Relaxed structures: P-4m2 AlInP2(001) [zincblende (100)] on Pnnm Bi2O2S(110)

6 cells of AlInP2(001) on 2 of Bi2O2S(110), with [100] along [001]; the film is strained by +4.5% and −4.1% in the plane and −0.2% along its normal. The learned potential PET-MAD placed the film on the substrate, for up to three pairs of terminations. DFT then relaxed up to 6 Å on each side of the interface, with the rest of the substrate held and the rest of the film rigid, and the same atoms of each slab alone.

The interface (24 Al, 48 Bi, 24 In, 48 O, 48 P and 24 S atoms), relaxed in r2SCAN+rVV10:
216
Lattice="-7.6712 0 0 -3.8356 -12.5341 0 0 0 57.6" pbc="T T F"
Bi -7.821 -11.129 6.937
Bi -3.985 -11.129 6.937
O -9.592 -9.781 7.015
O -5.757 -9.781 7.015
Bi -5.783 -4.81 7.226
Bi -1.947 -4.81 7.226
O -7.676 -3.582 7.418
O -3.841 -3.582 7.418
S -5.693 -0.306 8.154
S -1.858 -0.306 8.154
S -7.66 -6.666 8.276
S -3.824 -6.666 8.276
O -7.678 -10.168 8.862
O -3.842 -10.168 8.862
Bi -9.613 -8.892 8.975
Bi -5.778 -8.892 8.975
O -5.757 -3.961 9.21
O -1.921 -3.961 9.21
Bi -7.686 -2.794 9.488
Bi -3.85 -2.794 9.488
Bi -7.692 -11.896 10.424
Bi -3.857 -11.896 10.424
O -9.588 -10.595 10.753
O -5.752 -10.595 10.753
Bi -5.758 -5.724 10.878
Bi -1.923 -5.724 10.878
O -7.673 -4.405 11.096
O -3.838 -4.405 11.096
S -7.671 -7.753 11.85
S -3.836 -7.753 11.85
S -5.753 -1.486 11.85
S -1.918 -1.486 11.85
O -7.671 -11.126 12.555
O -3.836 -11.126 12.555
Bi -9.589 -9.878 12.864
Bi -5.753 -9.878 12.864
O -5.753 -4.997 12.98
O -1.918 -4.997 12.98
Bi -7.671 -3.805 13.462
Bi -3.836 -3.805 13.462
Bi -7.671 -0.362 13.919
Bi -3.836 -0.362 13.919
O -9.589 -11.704 14.402
O -5.753 -11.704 14.402
Bi -9.589 -6.824 14.517
Bi -5.753 -6.824 14.517
O -7.671 -5.575 14.827
O -3.836 -5.575 14.827
S -7.671 -8.948 15.531
S -3.836 -8.948 15.531
S -5.753 -2.681 15.531
S -1.918 -2.681 15.531
O -7.671 -12.321 16.236
O -3.836 -12.321 16.236
Bi -9.589 -11.073 16.546
Bi -5.753 -11.073 16.546
O -5.753 -6.192 16.661
O -1.918 -6.192 16.661
Bi -7.671 -5 17.144
Bi -3.836 -5 17.144
Bi -7.671 -1.558 17.6
Bi -3.836 -1.558 17.6
O -5.753 -0.366 18.083
O -1.918 -0.366 18.083
Bi -9.589 -8.019 18.199
Bi -5.753 -8.019 18.199
O -7.671 -6.771 18.508
O -3.836 -6.771 18.508
S -7.671 -10.144 19.213
S -3.836 -10.144 19.213
S -5.753 -3.877 19.213
S -1.918 -3.877 19.213
O -7.671 -0.983 19.917
O -3.836 -0.983 19.917
Bi -9.589 -12.268 20.227
Bi -5.753 -12.268 20.227
O -9.589 -7.388 20.342
O -5.753 -7.388 20.342
Bi -7.671 -6.196 20.825
Bi -3.836 -6.196 20.825
Bi -7.671 -2.753 21.282
Bi -3.836 -2.753 21.282
O -5.753 -1.561 21.764
O -1.918 -1.561 21.764
Bi -9.589 -9.214 21.88
Bi -5.753 -9.214 21.88
O -7.671 -7.966 22.189
O -3.836 -7.966 22.189
S -7.671 -11.389 22.782
S -3.836 -11.323 22.903
S -5.742 -5.122 22.893
S -1.931 -5.121 22.893
O -3.833 -2.176 23.599
O -7.67 -2.101 23.718
Bi -5.71 -0.849 23.85
Bi -1.955 -0.85 23.85
O -9.586 -8.511 24
O -5.758 -8.509 24
Bi -7.668 -7.133 24.307
Bi -3.834 -7.222 24.364
Bi -3.832 -3.818 25.209
Bi -7.666 -3.755 25.293
O -5.663 -2.61 25.56
O -2.002 -2.61 25.563
Bi -9.59 -10.081 25.749
Bi -5.752 -10.082 25.751
O -7.673 -8.903 25.847
O -3.837 -8.931 25.856
S -3.836 -0.026 26.448
S -9.552 -6.171 26.514
S -5.796 -6.171 26.512
S -3.847 -12.182 27.047
O -7.665 -2.865 27.24
O -3.843 -3.227 27.576
Bi -1.926 -1.753 27.587
Bi -5.708 -1.749 27.584
O -9.601 -9.21 27.7
O -5.745 -9.208 27.7
Bi -7.671 -7.778 27.745
Bi -3.835 -8.027 28.007
In -3.838 -11.863 29.568
In -3.836 -3.733 29.653
P -3.842 -1.356 30.447
P -7.674 -10.15 30.518
P -7.675 -5.388 30.516
P -7.678 -1.66 30.459
P -3.838 -9.624 30.561
P -3.839 -5.978 30.571
In -7.674 -7.77 30.986
Al -9.586 -9.97 31.923
Al -5.762 -9.969 31.923
Al -5.749 -5.565 31.928
Al -1.93 -5.566 31.929
Al -5.758 -1.497 31.859
Al -1.924 -1.494 31.859
P -9.582 -7.767 33.139
P -5.767 -7.766 33.139
P -9.613 -11.996 33.18
P -5.739 -11.995 33.181
P -5.742 -3.533 33.179
P -1.938 -3.532 33.179
In -3.84 -11.959 34.807
In -7.676 -11.947 34.781
In -7.674 -7.764 34.81
In -3.839 -7.763 34.797
In -7.676 -3.579 34.782
In -3.84 -3.568 34.804
P -7.675 -9.853 36.26
P -3.839 -9.853 36.26
P -7.675 -5.675 36.26
P -3.839 -5.675 36.26
P -7.675 -1.497 36.26
P -3.839 -1.497 36.26
Al -9.592 -9.851 37.624
Al -5.757 -9.851 37.624
Al -5.757 -5.673 37.624
Al -1.921 -5.673 37.624
Al -5.757 -1.495 37.624
Al -1.921 -1.495 37.624
P -9.595 -11.941 38.845
P -5.759 -11.941 38.845
P -9.595 -7.763 38.845
P -5.759 -7.763 38.845
P -5.759 -3.585 38.845
P -1.923 -3.585 38.845
In -7.677 -11.941 40.471
In -3.841 -11.941 40.471
In -7.677 -7.763 40.471
In -3.841 -7.763 40.471
In -7.677 -3.585 40.471
In -3.841 -3.585 40.471
P -7.675 -9.853 41.937
P -3.839 -9.853 41.937
P -7.675 -5.675 41.937
P -3.839 -5.675 41.937
P -7.675 -1.497 41.937
P -3.839 -1.497 41.937
Al -9.592 -9.851 43.301
Al -5.757 -9.851 43.301
Al -5.757 -5.673 43.301
Al -1.921 -5.673 43.301
Al -5.757 -1.495 43.301
Al -1.921 -1.495 43.301
P -9.595 -11.941 44.523
P -5.759 -11.941 44.523
P -9.595 -7.763 44.523
P -5.759 -7.763 44.523
P -5.759 -3.585 44.523
P -1.923 -3.585 44.523
In -7.677 -11.941 46.148
In -3.841 -11.941 46.148
In -7.677 -7.763 46.148
In -3.841 -7.763 46.148
In -7.677 -3.585 46.148
In -3.841 -3.585 46.148
P -7.676 -9.873 47.606
P -3.839 -9.829 47.608
P -7.674 -5.651 47.608
P -3.84 -5.695 47.606
P -7.676 -1.518 47.606
P -3.839 -1.473 47.608
Al -9.589 -9.849 48.99
Al -5.758 -9.848 48.989
Al -5.753 -5.671 48.99
Al -1.923 -5.67 48.989
Al -5.758 -1.492 48.989
Al -1.918 -1.493 48.99
P -9.996 -11.937 50.273
P -5.349 -11.938 50.278
P -9.185 -7.759 50.278
P -6.16 -7.759 50.273
P -5.349 -3.582 50.278
P -2.325 -3.581 50.273
In -7.672 -11.951 50.665
In -3.836 -7.773 50.665
In -7.672 -3.595 50.665

The strained slab of P-4m2 AlInP2(001) [zincblende (100)] alone (24 Al, 24 In and 48 P atoms), relaxed in r2SCAN+rVV10:
96
Lattice="-7.6712 0 0 -3.8356 -12.5341 0 0 0 33.6" pbc="T T F"
In -3.84 -11.935 6.551
In -7.675 -7.757 6.551
In -3.84 -3.579 6.551
P -7.676 -10.135 6.818
P -3.84 -9.558 6.817
P -3.84 -5.957 6.818
P -7.675 -5.379 6.818
P -7.675 -1.779 6.817
P -3.84 -1.201 6.817
Al -9.594 -9.845 8.232
Al -5.757 -9.846 8.232
Al -5.758 -5.667 8.232
Al -1.922 -5.667 8.232
Al -5.757 -1.489 8.232
Al -1.922 -1.49 8.232
P -9.604 -11.934 9.479
P -5.747 -11.935 9.479
P -9.582 -7.757 9.479
P -5.769 -7.757 9.479
P -5.746 -3.578 9.479
P -1.933 -3.578 9.479
In -7.676 -11.934 11.098
In -3.84 -11.934 11.114
In -7.676 -7.756 11.114
In -3.84 -7.756 11.098
In -7.675 -3.578 11.098
In -3.84 -3.578 11.114
P -7.675 -9.845 12.569
P -3.84 -9.845 12.569
P -7.675 -5.667 12.569
P -3.84 -5.667 12.569
P -7.675 -1.489 12.569
P -3.84 -1.489 12.569
Al -9.593 -9.844 13.933
Al -5.757 -9.844 13.933
Al -5.757 -5.666 13.933
Al -1.922 -5.666 13.933
Al -5.757 -1.488 13.933
Al -1.922 -1.488 13.933
P -9.595 -11.933 15.155
P -5.76 -11.933 15.155
P -9.595 -7.755 15.155
P -5.76 -7.755 15.155
P -5.76 -3.577 15.155
P -1.924 -3.577 15.155
In -7.677 -11.933 16.781
In -3.842 -11.933 16.781
In -7.677 -7.755 16.781
In -3.842 -7.755 16.781
In -7.677 -3.577 16.781
In -3.842 -3.577 16.781
P -7.675 -9.845 18.247
P -3.84 -9.845 18.247
P -7.675 -5.667 18.247
P -3.84 -5.667 18.247
P -7.675 -1.489 18.247
P -3.84 -1.489 18.247
Al -9.593 -9.844 19.611
Al -5.757 -9.844 19.611
Al -5.757 -5.666 19.611
Al -1.922 -5.666 19.611
Al -5.757 -1.488 19.611
Al -1.922 -1.488 19.611
P -9.595 -11.933 20.832
P -5.76 -11.933 20.832
P -9.595 -7.755 20.832
P -5.76 -7.755 20.832
P -5.76 -3.577 20.832
P -1.924 -3.577 20.832
In -7.677 -11.933 22.458
In -3.842 -11.933 22.458
In -7.677 -7.755 22.458
In -3.842 -7.755 22.458
In -7.677 -3.577 22.458
In -3.842 -3.577 22.458
P -7.676 -9.866 23.916
P -3.839 -9.822 23.918
P -3.841 -5.688 23.916
P -7.675 -5.644 23.918
P -7.676 -1.51 23.916
P -3.839 -1.466 23.918
Al -9.589 -9.841 25.3
Al -5.759 -9.841 25.299
Al -5.754 -5.663 25.3
Al -1.924 -5.662 25.299
Al -5.759 -1.484 25.299
Al -1.918 -1.485 25.3
P -9.996 -11.929 26.582
P -5.35 -11.93 26.587
P -9.186 -7.752 26.587
P -6.161 -7.751 26.582
P -5.35 -3.574 26.587
P -2.325 -3.573 26.582
In -7.673 -11.944 26.975
In -3.837 -7.766 26.975
In -7.673 -3.588 26.975
